Relaxed point defects in In2ZnGeN4 (Pmn21)

Each is one defect in a periodic cell, named by the atoms that it adds and removes. Nearby atoms may have rearranged, and its site needn't be the most stable one. Unless it was free, the lattice is the bulk crystal's, which may come from another functional.

Ge in place of one N atom (Ge9In16N31Zn8, charge +3), loosely relaxed in r2SCAN:
64
Lattice="6.744 5.8128 -5.4573 6.744 -5.8128 -5.4573 -6.744 5.8128 -5.4573" pbc="T T T"
N 6.778 5.001 -14.349
In 8.448 3.954 -13.624
In 5.05 4.064 -13.573
N 6.738 0.94 -11.741
N 3.393 0.732 -11.588
N 10.13 0.768 -11.609
N 1.871 3.884 -11.572
N 3.349 6.551 -11.586
N 8.531 3.948 -11.458
N 1.838 9.802 -11.474
N 4.966 3.998 -11.42
In 1.707 1.847 -10.876
In 5.01 1.915 -10.906
In 8.487 1.867 -10.893
Ge 3.358 4.822 -10.889
Zn 6.75 4.892 -10.878
In 1.721 7.743 -10.923
Ge -1.131 5.206 -9.72
N 10.122 -0.923 -9.072
N 3.391 -0.911 -8.974
N 3.247 4.854 -9.017
N 6.786 5.035 -8.853
N 6.802 -0.725 -8.76
N 5.151 1.88 -8.776
N 8.379 1.907 -8.767
N 1.582 7.653 -8.753
N -1.606 1.662 -8.746
N 1.585 1.812 -8.724
N -1.632 7.785 -8.699
In 8.509 -1.995 -8.321
Ge 6.761 1.097 -8.25
In 5.094 -1.903 -8.239
Ge 0.025 0.901 -8.176
Zn 10.065 0.871 -8.165
Zn 3.4 0.951 -8.175
In 1.533 3.895 -8.156
In 5.036 3.955 -8.205
In 8.498 3.966 -8.164
Zn 3.36 6.688 -8.152
Zn -3.382 6.745 -8.132
Ge -0.029 7.112 -8.071
In -1.565 3.544 -7.825
N 6.764 1.089 -6.388
N 6.771 -4.893 -6.28
N -0.008 0.906 -6.305
Zn 7.052 -0.828 -6.229
N 3.391 0.767 -6.142
N 4.962 3.994 -6.05
N 1.78 3.98 -5.992
N 5.019 -1.824 -5.933
N -1.763 3.899 -5.781
Ge 3.321 -0.969 -5.518
In 1.684 1.873 -5.501
In 5.047 1.96 -5.468
Ge 3.389 4.847 -5.477
Zn 6.755 4.881 -5.469
In 5.073 -3.97 -5.433
Ge -3.358 4.842 -5.387
Zn 0.032 4.897 -5.379
In -1.696 1.746 -5.329
N 3.671 -0.936 -3.6
N 1.601 1.762 -3.331
N -1.578 1.808 -3.199
Ge 0.026 0.948 -2.678

Ge in place of one N atom (Ge9In16N31Zn8, charge +5), relaxed in r2SCAN:
64
Lattice="6.744 5.8128 -5.4573 6.744 -5.8128 -5.4573 -6.744 5.8128 -5.4573" pbc="T T T"
In 4.986 3.891 -13.796
In 8.5 3.89 -13.798
N 6.743 5.184 -13.727
Ge 6.744 5.386 -11.811
N 3.46 6.618 -11.656
N 1.892 4.038 -11.509
N 5.181 4.111 -11.493
N 8.305 4.112 -11.494
N 1.802 9.775 -11.328
In 5.033 1.816 -10.996
In 8.451 1.816 -10.996
In 1.77 1.974 -11.03
Ge 3.457 4.901 -10.919
In 1.706 7.64 -10.924
Zn 6.741 3.752 -9.994
N 3.396 4.93 -9.068
N 3.405 -0.856 -9.036
N 10.08 -0.856 -9.036
N -0.002 5.106 -8.957
N 6.742 -0.69 -8.932
N -1.621 1.935 -8.813
N 1.618 1.936 -8.813
N 5.198 1.961 -8.833
N 8.287 1.96 -8.833
N -1.595 7.66 -8.769
N 1.591 7.659 -8.769
Ge -0.001 1.164 -8.681
N 6.742 4.979 -8.498
In 5.101 -1.814 -8.193
In 8.384 -1.814 -8.193
Zn 3.387 0.969 -8.225
Ge 6.742 1.03 -8.227
Zn 10.096 0.97 -8.225
In -1.667 4.035 -8.234
In 1.664 4.036 -8.235
Ge -0.002 6.813 -8.221
Zn 3.393 6.759 -8.23
In 4.903 3.941 -8.004
In 8.581 3.941 -8.004
N 6.742 0.957 -6.362
N -0.002 6.743 -6.362
N 6.743 -4.802 -6.241
N 3.28 0.806 -6.198
N -3.373 6.56 -6.207
N 3.37 6.56 -6.207
N 4.849 -1.775 -6.052
N -1.771 3.976 -6.067
N 1.768 3.977 -6.068
N 4.939 3.963 -5.871
Zn 6.743 4.873 -5.817
In 4.971 -3.839 -5.573
Ge 3.285 -0.911 -5.462
Zn 6.742 -0.876 -5.507
In 5.035 1.828 -5.467
Zn -0.002 4.915 -5.487
In -1.704 1.954 -5.402
In 1.7 1.954 -5.402
Ge -3.334 4.859 -5.434
Ge 3.331 4.858 -5.434
N 3.345 -0.884 -3.611
N -1.562 1.881 -3.274
N 1.558 1.881 -3.274
Zn 3.348 0.947 -2.773
Ge -0.002 1 -2.685

Ge in place of one N atom (Ge9In16N31Zn8, charge +7), loosely relaxed in r2SCAN:
64
Lattice="6.744 5.8128 -5.4573 6.744 -5.8128 -5.4573 -6.744 5.8128 -5.4573" pbc="T T T"
N 6.711 5.056 -14.391
In 8.415 3.949 -13.634
In 5.078 3.902 -13.52
In 1.774 1.7 -11.686
N 10.101 0.713 -11.554
N 8.46 3.955 -11.497
N 3.291 6.463 -11.482
N 1.762 9.748 -11.497
N 1.614 3.845 -11.378
N 4.889 3.882 -11.398
In 5.073 1.802 -10.895
Ge 3.316 4.718 -10.894
Zn 6.697 4.816 -10.912
In 1.661 7.716 -10.877
In 8.429 1.935 -10.848
Ge 1.129 3.694 -9.528
N 3.325 -0.933 -9.089
N -0.221 2.373 -9.124
N 2.892 4.325 -9.015
N 10.193 -0.874 -8.856
N 6.589 4.949 -8.928
N 6.646 -0.736 -8.799
N 5.156 1.838 -8.769
N 0.067 5.104 -8.85
N -1.615 7.699 -8.786
N 8.285 1.855 -8.733
N 1.61 7.665 -8.721
In 8.341 -1.92 -8.531
In 5.003 -1.95 -8.249
Ge 6.71 1.02 -8.169
In 4.905 3.86 -8.165
In 8.342 3.936 -8.182
In -1.639 3.972 -8.163
Ge -0.052 6.927 -8.25
Zn 3.704 0.706 -8.108
Ge 0.026 0.838 -8.127
Zn 3.429 7.065 -8.097
Zn 9.676 0.75 -7.955
In 1.724 5.121 -7.284
N 0.094 6.636 -6.378
N -0.009 0.882 -6.332
N 6.72 1.009 -6.31
N -3.228 6.451 -6.262
N 3.358 0.705 -6.169
N 4.851 -1.918 -6.083
N -1.826 3.865 -6.05
N 4.957 3.959 -6.008
Zn 6.444 -0.815 -5.848
N 1.829 3.958 -5.569
In 5.17 -3.928 -5.536
Ge 3.299 -1.037 -5.471
In -1.752 1.811 -5.506
In 1.711 1.827 -5.466
In 4.999 1.909 -5.477
Ge -3.411 4.766 -5.497
Zn 6.75 4.817 -5.507
Zn -0.255 4.889 -5.316
Ge 3.525 4.824 -5.241
N 3.372 -1.067 -3.611
N -1.619 1.809 -3.376
N 1.557 1.741 -3.228
Zn 3.485 0.78 -2.858
Ge -0.11 0.853 -2.819
N -0.06 0.788 -0.961

Ge in place of one N atom (Ge9In16N31Zn8, charge -1), loosely relaxed in r2SCAN:
64
Lattice="6.744 5.8128 -5.4573 6.744 -5.8128 -5.4573 -6.744 5.8128 -5.4573" pbc="T T T"
N 6.636 4.968 -14.332
In 4.991 3.901 -13.579
In 8.41 4.013 -13.645
N 6.725 0.97 -11.76
N 10.124 0.775 -11.609
N 1.783 4.039 -11.631
N 3.343 6.598 -11.609
N 8.544 3.973 -11.484
N 1.786 9.781 -11.453
N 4.904 3.937 -11.43
In 1.714 1.92 -11.169
In 4.993 1.851 -10.882
In 8.441 1.896 -10.924
Zn 6.72 4.84 -10.884
Zn 0.031 4.906 -10.935
Ge 3.332 4.862 -10.925
In 1.693 7.711 -10.862
N 3.439 -1.031 -9.058
N 3.387 5.019 -9.064
N 10.126 -0.902 -9.029
N 6.72 -0.73 -8.875
N 6.729 4.997 -8.873
N -0.06 5.183 -8.913
N 8.349 1.851 -8.766
N -1.636 7.689 -8.751
N -1.699 1.817 -8.734
Ge 1.807 1.861 -8.712
N 5.262 1.857 -8.748
N 1.554 7.721 -8.709
In 8.409 -1.897 -8.327
Zn 10.061 0.927 -8.169
Ge 6.803 0.993 -8.167
In -1.629 3.907 -8.198
In 4.996 3.925 -8.208
In 8.411 3.911 -8.153
Zn 3.379 6.816 -8.175
Ge -0.051 6.876 -8.168
In 5.117 -1.928 -8.148
Zn 3.69 0.752 -8.088
Ge -0.163 0.888 -8.136
In 1.65 4.226 -8.092
N 6.757 0.963 -6.301
N -3.332 6.513 -6.264
N -0.09 0.853 -6.243
N 3.444 0.706 -6.065
N 4.982 -1.879 -5.995
N -1.773 3.957 -6.041
N 4.928 3.974 -6.046
N 1.764 4.038 -5.904
In 1.69 1.868 -5.607
Ge -3.355 4.828 -5.472
Zn 6.728 4.902 -5.456
In 5.088 -3.961 -5.436
Ge 3.393 -1.024 -5.413
In -1.73 1.893 -5.441
In 5.067 1.914 -5.44
Zn -0.045 4.932 -5.443
Ge 3.383 4.864 -5.427
N 3.374 -1.01 -3.56
N 1.57 1.811 -3.38
N -1.571 1.849 -3.302
Ge -0.01 0.937 -2.791
Zn 3.366 0.869 -2.822
N -0.015 0.894 -0.932

Ge in place of one N atom (Ge9In16N31Zn8, charge +2, atomic moments summing to 2.1 μB), loosely relaxed in r2SCAN:
64
Lattice="6.744 5.8128 -5.4573 6.744 -5.8128 -5.4573 -6.744 5.8128 -5.4573" pbc="T T T"
N 6.657 5.003 -14.346
In 4.98 3.887 -13.611
In 8.392 3.956 -13.641
N 6.724 0.954 -11.781
N 10.091 0.764 -11.628
N 1.76 4.042 -11.58
N 3.341 6.592 -11.628
N 4.912 3.963 -11.467
N 8.511 3.975 -11.492
N 1.764 9.798 -11.462
In 1.716 1.933 -11.379
In 5.03 1.884 -10.907
In 8.422 1.897 -10.93
Zn 6.721 4.847 -10.904
Ge 3.342 4.864 -10.936
In 1.671 7.715 -10.902
N 3.38 4.968 -9.068
N 3.378 -0.963 -9.047
N 10.116 -0.893 -9.043
N 6.69 -0.716 -8.893
N 6.721 5.036 -8.899
N -0.064 5.132 -8.908
Ge 1.803 1.839 -8.782
N -1.696 1.857 -8.756
N 5.225 1.88 -8.761
N 8.328 1.872 -8.77
N -1.629 7.678 -8.772
N 1.547 7.691 -8.747
In 8.383 -1.831 -8.309
In 5.086 -1.919 -8.168
Zn 10.029 0.929 -8.182
Ge 6.785 1.002 -8.174
In 5.031 3.948 -8.195
In 8.395 3.939 -8.167
In -1.692 3.95 -8.184
Zn 3.356 6.81 -8.19
Ge -0.052 6.86 -8.184
Zn 3.775 0.722 -8.063
Ge -0.288 0.85 -8.103
In 1.663 4.318 -8.054
N -0.076 0.901 -6.263
N 6.732 0.952 -6.315
N -3.331 6.541 -6.227
N 3.381 0.742 -6.112
N 4.942 -1.852 -6.016
N -1.807 3.974 -6.03
N 4.93 3.979 -6.042
N 1.757 3.999 -5.94
In 5.028 -3.932 -5.473
Zn 6.724 -0.898 -5.48
In 1.674 1.876 -5.482
In 5.054 1.92 -5.459
Ge -3.389 4.837 -5.469
Zn -0.073 4.939 -5.451
Zn 6.716 4.904 -5.476
Ge 3.351 -1.009 -5.44
In -1.761 1.917 -5.447
Ge 3.384 4.863 -5.443
N 3.346 -0.96 -3.586
N -1.616 1.854 -3.313
N 1.549 1.852 -3.292
Zn 3.38 0.886 -2.817
Ge -0.054 0.953 -2.783
N -0.053 0.912 -0.911

Ge in place of one N atom (Ge9In16N31Zn8, charge +4, atomic moments summing to 0.7 μB), relaxed in r2SCAN:
64
Lattice="6.744 5.8128 -5.4573 6.744 -5.8128 -5.4573 -6.744 5.8128 -5.4573" pbc="T T T"
In 5.006 3.948 -13.774
In 8.48 3.948 -13.776
N 6.743 5.227 -13.55
N 3.471 6.614 -11.664
Ge 6.745 5.191 -11.59
N 1.861 4.025 -11.524
N 5.088 4.006 -11.495
N 8.401 4.006 -11.498
N 1.797 9.776 -11.338
In 4.981 1.801 -11.057
In 8.503 1.802 -11.056
In 1.707 1.955 -10.99
Ge 3.433 4.883 -10.939
In 1.728 7.648 -10.923
Zn 6.739 3.417 -9.79
N 3.372 4.959 -9.086
N 3.407 -0.834 -9.042
N 10.078 -0.835 -9.041
N -0.002 5.135 -8.969
N 6.742 -0.697 -8.928
N 5.241 2.001 -8.867
N 8.241 2 -8.866
N -1.619 1.959 -8.82
N 1.614 1.96 -8.819
N -1.593 7.703 -8.769
N 1.589 7.703 -8.77
N 6.742 4.964 -8.557
Ge -0.003 1.272 -8.272
Zn 3.408 6.798 -8.263
In 5.091 -1.842 -8.218
In 8.393 -1.841 -8.217
Zn 3.368 0.996 -8.231
Ge 6.741 1.011 -8.211
Zn 10.115 0.996 -8.232
In -1.662 4.053 -8.234
In 1.658 4.054 -8.235
Ge -0.002 6.841 -8.231
In 4.872 3.999 -8.005
In 8.611 3.999 -8.007
N 6.742 0.973 -6.352
N -0.001 6.757 -6.368
N 6.743 -4.821 -6.317
N 3.27 0.802 -6.207
N -3.431 6.554 -6.23
N 3.427 6.554 -6.23
N 4.882 -1.788 -6.068
N -1.784 4.004 -6.07
N 1.782 4.004 -6.07
N 4.945 3.963 -5.88
Zn 6.743 4.883 -5.826
In 5.034 -3.858 -5.534
Ge 3.31 -0.93 -5.482
Zn 6.742 -0.879 -5.523
In 5.013 1.835 -5.464
In -1.599 1.935 -5.505
In 1.596 1.934 -5.505
Zn -0.001 4.926 -5.492
Ge -3.343 4.863 -5.438
Ge 3.34 4.863 -5.437
N 3.369 -0.854 -3.629
N -1.558 1.88 -3.348
N 1.553 1.881 -3.348
Zn 3.329 0.985 -2.806
Ge -0.002 0.998 -2.745

Ge in place of one N atom (Ge9In16N31Zn8, charge +6, atomic moments summing to 0.6 μB), loosely relaxed in r2SCAN:
64
Lattice="6.744 5.8128 -5.4573 6.744 -5.8128 -5.4573 -6.744 5.8128 -5.4573" pbc="T T T"
N 6.715 5.031 -14.38
In 8.422 3.935 -13.637
In 5.08 3.87 -13.535
In 1.763 1.705 -11.609
N 8.47 3.949 -11.5
N 3.312 6.505 -11.538
N 1.764 9.761 -11.5
N 4.898 3.894 -11.411
N 1.661 3.864 -11.342
In 5.079 1.81 -10.898
In 8.427 1.922 -10.874
Ge 3.339 4.773 -10.9
Zn 6.707 4.819 -10.914
In 1.661 7.72 -10.897
Ge 1.249 3.527 -9.422
N 3.332 -0.935 -9.087
N -0.471 2.323 -9.12
N 3.04 4.612 -9.006
N 10.192 -0.888 -8.86
N 6.626 4.967 -8.928
N 0.093 5.051 -8.904
N 6.651 -0.741 -8.803
N 5.153 1.851 -8.765
N 8.267 1.854 -8.751
N -1.616 7.667 -8.804
N 1.602 7.663 -8.742
In 8.345 -1.91 -8.441
Ge -0.047 6.892 -8.281
In 5.006 -1.943 -8.215
Ge 6.702 1.005 -8.159
In 4.93 3.897 -8.171
In 8.355 3.936 -8.189
In -1.651 3.96 -8.181
Zn 3.43 6.919 -8.211
Zn 3.668 0.731 -8.127
Ge -0.088 0.826 -8.132
Zn 9.705 0.779 -8.006
In 1.704 5.104 -7.296
N 0.083 6.628 -6.4
N -0.018 0.875 -6.334
N 6.721 0.978 -6.303
N -3.234 6.464 -6.253
N 3.343 0.71 -6.18
N 4.868 -1.897 -6.069
N -1.822 3.886 -6.057
N 3.332 6.495 -6.125
N 4.955 3.952 -6.005
Zn 6.498 -0.835 -5.668
N 1.812 3.954 -5.579
In 5.105 -3.939 -5.532
Ge 3.307 -1.032 -5.475
In -1.737 1.838 -5.503
In 1.699 1.828 -5.468
In 4.995 1.896 -5.498
Ge -3.402 4.773 -5.494
Zn 6.742 4.832 -5.499
Zn -0.233 4.87 -5.309
Ge 3.508 4.811 -5.246
N 3.366 -1.04 -3.615
N -1.61 1.818 -3.372
N 1.562 1.762 -3.228
Zn 3.455 0.798 -2.846
Ge -0.092 0.87 -2.812
N -0.073 0.81 -0.953

Ge in place of one Zn atom (Ge9In16N32Zn7, charge +2), relaxed in r2SCAN:
64
Lattice="6.744 5.8128 -5.4573 6.744 -5.8128 -5.4573 -6.744 5.8128 -5.4573" pbc="T T T"
N 6.747 5.054 -14.337
In 5.068 3.938 -13.638
In 8.425 3.938 -13.637
N 3.37 0.764 -11.604
N 10.124 0.764 -11.605
N 3.359 6.568 -11.616
N 4.891 3.944 -11.476
N 8.604 3.944 -11.475
N 1.641 4.03 -11.452
N 1.788 9.784 -11.495
In 1.684 1.853 -10.906
In 5.054 1.864 -10.904
In 8.44 1.863 -10.904
Ge 3.357 4.863 -10.889
Zn 6.748 4.892 -10.925
In 1.73 7.735 -10.911
Zn 0.004 10.705 -10.915
N 3.377 -0.935 -9.041
N 10.116 -0.935 -9.041
N 3.352 4.878 -9.034
N 0.003 5.071 -9.011
N 6.747 -0.763 -8.883
N 6.747 5.06 -8.902
N -1.575 1.849 -8.753
N 1.581 1.849 -8.753
N -1.583 7.666 -8.762
N 1.589 7.666 -8.762
N 5.177 1.842 -8.723
N 8.317 1.841 -8.723
In 5.073 -1.899 -8.236
In 8.421 -1.899 -8.237
Zn 3.375 0.911 -8.193
Zn 10.119 0.911 -8.194
Ge 0.003 0.971 -8.181
Ge 6.747 0.957 -8.197
In -1.685 3.908 -8.164
In 1.691 3.908 -8.165
In 5.076 3.941 -8.201
In 8.419 3.941 -8.201
Zn -3.365 6.73 -8.18
Zn 3.37 6.729 -8.18
Ge 0.003 6.836 -8.209
N 6.747 -4.889 -6.319
N 6.747 0.827 -6.256
N 0.003 0.918 -6.314
N 0.003 6.724 -6.348
N 3.391 0.755 -6.158
N 5.109 -1.783 -5.993
N -1.785 3.964 -6.02
N 1.791 3.964 -6.021
N 4.963 3.971 -6.037
Ge 6.747 -0.894 -5.461
In -1.69 1.87 -5.458
In 1.695 1.87 -5.458
In 5.02 1.923 -5.453
Ge -3.374 4.837 -5.456
Ge 3.38 4.837 -5.456
Zn 0.003 4.89 -5.467
In 5.066 -3.96 -5.449
Ge 3.394 -0.949 -5.431
N 3.398 -0.934 -3.576
N -1.586 1.839 -3.289
N 1.591 1.839 -3.289
Ge 0.003 0.973 -2.729

Ge in place of one In atom (Ge9In15N32Zn8, charge +1), relaxed in r2SCAN:
64
Lattice="6.744 5.8128 -5.4573 6.744 -5.8128 -5.4573 -6.744 5.8128 -5.4573" pbc="T T T"
N 6.741 5.05 -14.368
In 5.069 3.922 -13.671
In 8.406 3.921 -13.639
N 3.349 6.504 -11.629
N 3.2 0.863 -11.535
N 4.986 3.963 -11.501
N 8.526 3.967 -11.478
N 1.769 9.77 -11.512
N 1.829 3.734 -11.444
Ge 1.693 1.878 -10.941
In 5.034 1.889 -10.93
In 8.442 1.87 -10.94
Ge 3.398 4.775 -10.91
Zn 6.755 4.934 -10.937
In 1.695 7.68 -10.926
N 10.105 -0.952 -9.062
N 3.352 -0.939 -9.05
N 3.384 4.863 -9.054
N 1.559 1.838 -9.018
N 6.755 -0.771 -8.893
N 0.001 5.044 -8.904
N 6.754 5.089 -8.872
N 5.171 1.845 -8.769
N 8.326 1.839 -8.773
N -1.6 1.854 -8.775
N -1.591 7.645 -8.761
N 1.581 7.653 -8.759
Ge -0.015 0.976 -8.266
In 5.061 -1.882 -8.215
In 8.42 -1.902 -8.187
Zn 3.384 0.909 -8.241
Zn 10.107 0.9 -8.214
Ge 6.751 0.966 -8.201
In -1.688 3.938 -8.2
In 1.679 3.908 -8.247
In 5.088 3.93 -8.197
In 8.424 3.921 -8.224
Zn 3.38 6.717 -8.212
Ge -0.003 6.779 -8.2
N 0.017 0.979 -6.392
N 6.909 -4.746 -6.266
N 6.755 0.891 -6.326
N -0.024 6.735 -6.326
N 3.369 0.763 -6.205
N 3.402 6.566 -6.173
N 4.94 -1.848 -6.051
N 1.8 3.96 -6.085
N -1.843 4.004 -6.034
N 4.982 3.978 -6.034
In 5.063 -3.915 -5.476
Ge 3.366 -0.966 -5.474
Zn 6.708 -0.948 -5.468
In -1.71 1.877 -5.491
In 1.707 1.893 -5.484
In 5.056 1.875 -5.48
Ge 3.378 4.828 -5.48
Ge -3.437 4.852 -5.452
Zn 0.003 4.886 -5.479
Zn 6.765 4.909 -5.478
N 3.37 -0.905 -3.597
N -1.556 1.842 -3.301
N 1.602 1.859 -3.34
Zn 3.353 0.941 -2.743
Ge 0.047 1.011 -2.736

In in place of one N atom (Ge8In17N31Zn8, charge +2), loosely relaxed in r2SCAN:
64
Lattice="6.744 5.8128 -5.4573 6.744 -5.8128 -5.4573 -6.744 5.8128 -5.4573" pbc="T T T"
N 6.748 5.028 -14.335
In 5.049 4.046 -13.566
In 8.44 4.036 -13.564
N 3.372 0.762 -11.594
N 10.118 0.766 -11.599
N 3.31 6.568 -11.569
N 1.713 3.972 -11.478
N 1.806 9.815 -11.493
N 4.904 4.014 -11.412
N 8.595 4.01 -11.411
In 5.036 1.91 -10.969
In 8.452 1.907 -10.967
In 1.694 1.862 -10.875
Ge 3.298 4.845 -10.864
Zn 6.747 4.89 -10.873
In 1.698 7.774 -10.867
Zn 0.002 10.696 -10.907
In -0.068 4.845 -9.66
N 3.381 -0.895 -9.012
N 10.111 -0.895 -9.026
N 3.223 4.856 -8.983
N 6.743 5.048 -8.855
N 5.128 1.911 -8.818
N 8.359 1.914 -8.816
N 6.752 -0.718 -8.74
N -1.635 1.684 -8.724
N 1.633 1.697 -8.72
N -1.648 7.817 -8.697
N 1.637 7.806 -8.701
In 5.003 -1.981 -8.321
In 8.505 -1.997 -8.335
Ge 6.743 1.166 -8.284
Ge 0.002 0.921 -8.169
Zn 10.029 0.896 -8.152
In 5.029 3.974 -8.197
In 8.455 3.977 -8.192
Zn 3.312 6.717 -8.152
Ge -0.007 6.993 -8.246
Zn 3.452 0.903 -8.148
Zn -3.316 6.716 -8.15
In 1.714 3.685 -7.973
In -1.749 3.647 -7.936
Zn 6.783 -0.821 -6.629
N 6.746 1.138 -6.404
N -0.001 6.742 -6.365
N 6.746 -4.886 -6.265
N -0.001 0.91 -6.297
N 3.437 0.754 -6.108
N 5.063 -1.821 -5.988
N 4.945 4.003 -6.04
N 1.795 3.925 -5.865
N -1.791 3.92 -5.839
In 5.053 -3.951 -5.42
Ge 3.45 -0.966 -5.402
In -1.706 1.767 -5.392
In 1.708 1.778 -5.412
In 5.049 1.963 -5.409
Ge -3.393 4.862 -5.414
Zn 0.005 4.918 -5.44
Ge 3.396 4.862 -5.428
N 3.527 -0.961 -3.518
N 1.594 1.756 -3.264
N -1.594 1.767 -3.247
Ge 0.001 0.945 -2.662

In in place of one N atom (Ge8In17N31Zn8, charge +4), loosely relaxed in r2SCAN:
64
Lattice="6.744 5.8128 -5.4573 6.744 -5.8128 -5.4573 -6.744 5.8128 -5.4573" pbc="T T T"
N 6.758 5.083 -14.371
In 5.101 3.946 -13.575
In 8.412 3.944 -13.648
In 1.749 1.717 -11.686
N 3.335 6.528 -11.574
N 1.753 3.88 -11.458
N 8.509 3.945 -11.502
N 1.774 9.778 -11.499
N 4.939 3.924 -11.435
In 5.08 1.845 -10.902
In 8.42 1.91 -10.873
Ge 3.358 4.803 -10.928
Zn 6.735 4.86 -10.94
In 1.676 7.708 -10.936
In 1.551 3.076 -9.204
N 3.358 -0.944 -9.065
N 3.182 4.699 -9.016
N 10.172 -0.899 -8.912
N 0.05 5.022 -8.864
N 6.672 5.002 -8.933
N 6.676 -0.74 -8.822
N -1.676 1.848 -8.781
N 5.184 1.856 -8.754
N -1.632 7.715 -8.808
N 1.556 7.653 -8.766
N 8.314 1.846 -8.736
In 8.388 -1.844 -8.327
Ge -0.101 6.875 -8.278
Zn 3.428 6.854 -8.308
In 5.042 -1.929 -8.175
Ge -0.157 0.951 -8.189
In -1.696 3.929 -8.19
In 5.001 3.919 -8.168
In 8.382 3.938 -8.199
Zn 3.663 0.746 -8.129
Zn 10.052 0.942 -8.138
Ge 6.752 0.988 -8.148
In 1.684 5.14 -7.372
N -0.003 0.915 -6.351
N 0.054 6.661 -6.387
N 6.732 0.917 -6.29
N 3.355 0.722 -6.178
N -3.238 6.479 -6.242
N 3.275 6.457 -6.201
N 4.925 -1.893 -6.027
N -1.813 3.919 -6.041
N 4.973 3.951 -6.008
N 1.804 3.939 -5.684
In 4.992 -3.967 -5.489
Ge 3.344 -1.021 -5.474
Zn 6.669 -0.921 -5.518
In 1.691 1.828 -5.452
In -1.718 1.859 -5.529
In 5.025 1.885 -5.509
Ge -3.383 4.785 -5.475
Zn 6.752 4.863 -5.474
Ge 3.475 4.787 -5.288
Zn -0.196 4.868 -5.323
N 3.355 -0.976 -3.619
N -1.617 1.845 -3.38
N 1.539 1.807 -3.214
Zn 3.465 0.833 -2.846
Ge -0.108 0.905 -2.807
N -0.121 0.853 -0.93

In in place of one N atom (Ge8In17N31Zn8, charge -2), loosely relaxed in r2SCAN:
64
Lattice="6.744 5.8128 -5.4573 6.744 -5.8128 -5.4573 -6.744 5.8128 -5.4573" pbc="T T T"
N 6.601 4.931 -14.339
In 8.41 4.065 -13.643
In 4.966 3.903 -13.545
N 6.702 0.997 -11.757
N 1.777 4.062 -11.695
N 10.13 0.789 -11.611
N 3.327 6.608 -11.604
N 8.551 3.971 -11.482
N 1.786 9.773 -11.451
N 4.883 3.932 -11.404
In 1.724 1.922 -11.264
In 4.946 1.844 -10.856
In 8.436 1.897 -10.932
Zn 6.715 4.822 -10.876
Zn 0.046 4.905 -10.942
Ge 3.306 4.869 -10.924
In 1.69 7.716 -10.83
N 3.472 -1.078 -9.075
N 3.38 5.082 -9.069
N 10.135 -0.889 -9.022
N 6.713 -0.725 -8.871
N 6.714 4.956 -8.871
N -0.089 5.26 -8.94
N 8.37 1.847 -8.776
N -1.672 7.715 -8.754
N -1.743 1.797 -8.731
In 1.898 1.929 -8.724
N 5.324 1.856 -8.745
N 1.54 7.759 -8.684
In 8.408 -1.909 -8.398
Zn 10.049 0.924 -8.153
Ge 6.843 0.99 -8.157
In -1.573 3.884 -8.211
In 4.941 3.907 -8.22
Ge -0.083 6.927 -8.165
Zn 3.383 6.857 -8.171
In 5.145 -1.956 -8.136
Zn 3.817 0.675 -8.062
Ge -0.187 0.87 -8.148
In 8.409 3.897 -8.148
In 1.612 4.337 -8.043
N 6.768 0.974 -6.294
N -3.316 6.477 -6.314
N -0.111 0.821 -6.234
N -1.761 3.947 -6.055
N 4.921 3.982 -6.057
N 4.998 -1.9 -5.99
N 3.477 0.675 -6.042
N 1.75 4.079 -5.829
In 1.694 1.867 -5.679
In -1.732 1.886 -5.451
Ge -3.345 4.81 -5.491
Zn 6.724 4.894 -5.458
In 5.117 -3.977 -5.421
Ge 3.408 -1.052 -5.397
In 5.07 1.927 -5.442
Ge 3.391 4.881 -5.417
Zn -0.074 4.954 -5.437
N 3.389 -1.057 -3.549
N 1.569 1.781 -3.415
N -1.56 1.841 -3.315
Zn 3.373 0.836 -2.863
Ge -0.014 0.905 -2.821
N -0.016 0.869 -0.962

In in place of one N atom (Ge8In17N31Zn8, charge +3, atomic moments summing to 0.7 μB), loosely relaxed in r2SCAN:
64
Lattice="6.744 5.8128 -5.4573 6.744 -5.8128 -5.4573 -6.744 5.8128 -5.4573" pbc="T T T"
N 6.75 5.128 -14.351
In 8.403 3.972 -13.652
In 5.075 4.012 -13.584
In 1.758 1.752 -11.582
N 3.315 6.523 -11.562
N 1.734 3.916 -11.52
N 8.503 3.947 -11.504
N 1.77 9.772 -11.49
N 4.909 3.928 -11.439
In 5.044 1.844 -10.909
In 8.407 1.9 -10.894
Ge 3.312 4.788 -10.923
Zn 6.716 4.842 -10.929
In 1.656 7.7 -10.917
Zn 0.002 10.691 -10.912
N 3.383 -0.973 -9.076
N 10.137 -0.881 -8.967
In 1.992 2.659 -8.981
N 3.2 4.672 -9.011
N 6.698 5.011 -8.92
N -0.049 5.151 -8.897
N 6.688 -0.742 -8.849
N -1.701 1.857 -8.766
N 5.221 1.862 -8.758
N 1.533 7.678 -8.752
N -1.675 7.786 -8.806
N 8.323 1.852 -8.747
In 8.394 -1.846 -8.297
Ge -0.152 6.934 -8.258
Zn 3.409 6.858 -8.257
In 5.067 -1.939 -8.167
Ge 6.775 0.981 -8.152
In -1.678 3.943 -8.212
In 5.041 3.93 -8.163
In 8.403 3.935 -8.194
Zn 3.712 0.713 -8.146
Zn 10.046 0.943 -8.137
Ge -0.143 1.017 -8.149
In 1.594 5.051 -7.543
N 0.023 6.687 -6.377
N -0.041 0.888 -6.297
N 6.723 0.907 -6.295
N -3.244 6.454 -6.291
N 3.352 0.724 -6.19
N 3.27 6.474 -6.218
N -1.805 3.907 -6.052
N 4.931 -1.892 -6.024
N 4.967 3.962 -6.011
N 1.798 3.934 -5.796
In 4.993 -3.969 -5.472
Ge 3.345 -1.024 -5.479
Zn 6.722 -0.945 -5.465
In 1.667 1.824 -5.46
In -1.745 1.854 -5.504
In 5.023 1.888 -5.506
Ge -3.374 4.779 -5.492
Zn -0.177 4.873 -5.354
Ge 3.437 4.799 -5.345
N 3.353 -0.963 -3.627
N -1.624 1.828 -3.355
N 1.536 1.821 -3.245
Zn 3.42 0.865 -2.868
Ge -0.086 0.917 -2.793
N -0.103 0.868 -0.919
